Relaxed surfaces of Cd2GeTiO6 (P21/c)

Miller indices refer to the conventional cell with roughly a = 7.5 Å, b = 5.3 Å, c = 5.4 Å, beta = 90.1°. A slab's termination, or an adsorbate's site, needn't be the most stable one. Unless it was free, the lattice is the bulk crystal's, which may come from another functional.

A (201) slab (16 Cd, 8 Ge, 48 O and 8 Ti atoms), relaxed in r2SCAN:
80
Lattice="5.274 0 0 0 13.0507 0 0 0 26.8493" pbc="T T F"
O 2.594 1.017 7.066
O 3.728 7.72 7.388
O 1.639 10.084 7.764
Cd 2.592 12.05 7.817
O 0.62 5.487 7.935
Cd 2.774 5.818 7.885
Ti 2.578 2.262 8.259
O 3.635 3.802 8.276
Ge 2.77 8.896 8.251
O 4.796 12.126 8.33
O 0.884 2.791 8.728
Ti 0.015 4.487 9.218
Cd 5.186 7.718 9.264
O 3.984 9.709 9.297
O 2.033 7.737 9.434
Cd 5.256 0.944 9.473
Ge 5.202 11.126 9.742
O 3.064 1.352 9.831
O 1.578 12.143 9.948
O 4.101 5.904 10.017
O 1.513 5.106 10.411
O 4.095 12.007 10.933
O 0.536 9.884 10.951
Cd 2.585 3.275 11.149
Ti 2.581 6.559 11.052
Ge 2.555 0.12 11.243
O 4.762 3.403 11.202
Cd 2.688 10.086 11.304
O 1.006 1.207 11.489
O 3.678 8.087 11.689
O 1.029 7.325 11.941
O 3.653 1.136 12.414
Cd 5.273 5.328 12.415
Ge 5.194 2.294 12.63
Ti 5.232 8.796 12.558
O 2.098 12.018 12.628
O 3.041 5.585 12.698
Cd 5.174 12.265 12.891
O 1.456 3.413 13.021
O 4.164 10.28 13.298
O 1.527 9.531 13.551
O 4.093 3.347 13.829
Cd 2.537 7.546 13.959
O 0.404 1.175 14.151
Ge 2.557 4.466 14.219
O 4.735 7.793 14.221
Ti 2.595 11.015 14.291
Cd 2.636 1.433 14.434
O 1.016 5.625 14.436
O 3.666 12.486 14.908
O 1.041 11.724 15.16
O 3.643 5.553 15.36
Cd 0.051 9.725 15.545
O 2.125 3.358 15.647
Ge 5.192 6.64 15.606
Cd 5.222 3.485 15.7
Ti 5.217 0.201 15.797
O 1.458 7.805 15.916
O 3.173 9.927 15.898
O 4.15 1.654 16.439
O 1.464 0.856 16.832
O 4.215 7.668 16.901
O 0.427 5.409 17.018
Ge 2.565 8.685 17.107
Cd 2.619 5.817 17.376
O 4.67 12.074 17.415
Ti 2.652 2.274 17.631
O 1.347 10.102 17.552
Cd 2.549 12.093 17.586
O 3.521 3.97 18.122
O 2.159 7.685 18.519
O 0.998 2.959 18.573
Ti 5.215 4.499 18.59
Ge 0.133 10.915 18.599
O 3.257 1.273 18.915
Cd 0.137 0.942 18.965
Cd 5.229 7.761 19.032
O 4.276 9.727 19.086
O 1.091 12.091 19.461
O 5.231 5.743 19.783

A (211) slab (16 Cd, 8 Ge, 48 O and 8 Ti atoms), relaxed in r2SCAN:
80
Lattice="7.5198 0 0 -0.0845 10.6065 0 0 0 25.1146" pbc="T T F"
O 1.657 10.29 7.425
O 5.575 3.078 7.571
O 1.747 4.956 7.579
O 5.586 8.317 7.652
O 3.975 6.245 7.966
Cd 3.711 9.334 8.038
O 3.898 1.008 8.308
Cd 3.75 3.935 8.327
Cd 0.062 8.987 8.289
O 0.131 1.756 8.364
Cd 7.382 4.176 8.394
Ti 1.843 1.059 8.54
Ti 5.681 1.603 8.585
Ge 2.255 6.303 8.56
Ge 5.483 6.859 8.74
O 7.217 6.492 8.774
O 2.056 8.007 8.896
O 6.004 10.407 9.578
O 2.423 2.841 9.771
O 5.266 5.002 9.768
O 1.608 0.162 10.099
O 2.186 5.592 10.232
O 5.069 7.743 10.234
O 5.5 2.366 10.271
O 0.091 3.901 10.712
Cd 3.643 1.41 11.121
Cd 0.002 1.456 11.119
Cd 0.245 6.521 11.085
O 0.009 8.742 11.052
Ti 5.688 9.395 11.065
Ge 1.963 3.926 11.233
Ge 5.716 3.992 11.216
O 3.727 9.773 11.202
Ti 1.846 9.27 11.363
Cd 3.877 6.415 11.495
O 3.829 4.021 11.779
O 2.21 7.699 12.223
O 1.659 2.34 12.311
O 6.082 5.583 12.252
O 6.174 0.227 12.405
O 1.543 5.075 12.709
O 6.058 2.962 12.804
O 5.423 8.209 12.891
O 1.551 10.325 12.863
O 3.888 1.28 13.335
Cd 3.756 9.493 13.619
Ti 5.786 6.638 13.752
Ge 2.002 1.309 13.899
Ge 5.754 1.376 13.881
O 3.906 6.135 13.912
Cd 0.195 3.845 13.996
Cd 4.075 3.891 13.993
Ti 1.944 6.513 14.049
Cd 7.387 9.387 14.029
O 0.104 7.166 14.063
O 0.107 1.401 14.402
O 2.217 2.935 14.843
O 2.563 8.165 14.88
O 5.447 10.316 14.883
O 6.11 5.14 15.016
O 2.451 0.299 15.347
O 5.294 2.461 15.343
O 1.628 5.501 15.536
O 5.576 7.901 16.219
O 0.416 9.416 16.341
Ge 2.15 9.049 16.374
Ti 2.036 3.698 16.529
Ti 5.874 4.242 16.574
Ge 5.378 9.605 16.554
Cd 0.335 1.125 16.721
Cd 3.967 1.367 16.787
O 0.066 3.546 16.75
O 3.819 4.294 16.806
Cd 0.051 6.921 16.826
Cd 3.922 6.574 17.077
O 3.658 9.663 17.148
O 5.97 0.345 17.536
O 2.142 2.224 17.544
O 2.046 7.591 17.463
O 5.976 5.618 17.689

A (010) slab (8 Cd, 4 Ge, 24 O and 4 Ti atoms), relaxed in r2SCAN:
40
Lattice="5.3603 0 0 0.0528 7.518 0 0 0 24.8174" pbc="T T F"
O 3.691 3.843 7.513
O 3.768 7.465 7.572
O 0.221 1.808 7.959
Cd 2.618 1.826 8.099
Cd 2.624 5.704 8.279
Ti 5.179 3.641 8.466
O 0.327 5.732 8.513
Ge 5.191 0.059 8.596
O 1.705 3.532 9.409
O 1.568 0.306 9.506
O 4.41 3.457 10.082
O 4.328 0.314 10.179
O 2.933 5.69 10.599
Ti 2.586 3.773 10.991
Cd 5.199 5.648 11.109
Ge 2.7 7.499 11.06
Cd 0.23 1.855 11.151
O 2.554 1.818 11.477
O 1.129 4.072 12.095
O 1.168 7.132 12.134
O 3.809 4.072 12.722
O 3.848 7.132 12.683
O 5.234 1.818 13.341
Cd 2.91 1.855 13.666
Cd 2.519 5.648 13.708
Ti 5.266 3.773 13.827
Ge 5.38 7.499 13.757
O 0.253 5.69 14.219
O 1.648 0.314 14.638
O 1.729 3.457 14.735
O 4.248 0.306 15.311
O 4.386 3.532 15.409
Ge 2.511 0.059 16.221
O 3.007 5.732 16.305
Ti 2.499 3.641 16.351
Cd 5.304 5.704 16.539
Cd 5.298 1.826 16.719
O 2.901 1.808 16.859
O 1.088 7.465 17.245
O 1.011 3.843 17.304

A (111) slab (16 Cd, 8 Ge, 48 O and 8 Ti atoms), relaxed in r2SCAN with the first 30 atoms held:
80
Lattice="7.5198 0 0 3.7365 8.389 0 0 0 28.1231" pbc="T T F"
O 5.395 0.301 11.572
O 7.64 4.43 11.858
O 9.764 6.033 11.862
Cd 3.798 1.81 12.133
Cd 7.5 1.784 12.186
O 5.358 5.742 12.449
O 3.91 8.031 12.904
O 5.507 3.037 12.954
Ti 5.788 7.579 13.11
Ti 9.548 7.579 13.11
O 2.333 3.732 13.267
O 7.666 7.128 13.317
O 2.481 1.027 13.771
Cd 7.859 4.985 14.035
Cd 4.041 4.959 14.088
O 5.595 0.736 14.359
O 7.719 2.34 14.363
O 9.964 6.468 14.649
Ge 2.07 2.551 14.795
Ge 5.83 2.551 14.795
O 5.433 7.022 14.941
O 3.941 2.762 15.227
O 6.065 4.365 15.231
Cd 0.099 0.142 15.502
Cd 3.801 0.116 15.555
O 9.179 4.074 15.819
O 1.808 1.369 16.323
O 7.731 6.363 16.273
Ti 5.849 5.911 16.479
Ti 9.609 5.911 16.479
O 3.037 5.953 7.449
Cd 3.713 8.062 7.473
O 5.306 4.188 7.622
O 7.635 5.366 7.572
O 6.103 1.211 7.882
O 5.668 7.393 7.979
O 1.629 2.038 8.222
Cd 7.257 3.098 8.215
Ge 5.952 5.706 8.168
Ge 9.121 5.902 8.37
Cd 3.549 3.427 8.614
O 8.876 7.384 9.243
Ti 5.609 0.912 9.626
O 3.821 1.358 9.553
O 9.246 4.592 9.576
Ti 1.893 1.043 9.707
O 7.655 0.309 9.861
O 5.946 5.511 9.97
O 6.194 2.709 10.335
Cd 4.07 6.724 10.755
Cd 7.673 6.684 10.947
O 1.753 2.406 11.018
O 3.892 4.015 10.954
O 6.095 8.166 11.295
Ge 2.018 4.222 11.429
Ge 5.758 4.182 11.404
O 3.948 5.427 16.633
O 6.049 2.073 16.661
O 10.083 7.698 17.052
Cd 4.255 3.325 17.343
Cd 7.806 3.41 17.402
O 5.573 7.475 17.662
O 4.087 0.693 17.867
Ge 5.968 0.725 18.047
O 6.092 4.665 18.047
Ge 2.127 0.902 18.135
O 9.115 5.348 18.347
O 7.709 1.387 18.387
O 2.533 2.73 18.539
Cd 4.159 7.197 19.41
Ti 2.377 4.261 19.607
O 9.734 8.326 19.681
Cd 7.742 7.505 19.828
O 2.028 0.406 19.911
Ti 5.836 4.613 19.937
O 4.002 5.107 20.04
O 6.073 2.944 20.421
Cd 7.908 1.867 20.609
O 6.692 5.943 20.684
O 8.917 3.775 20.914
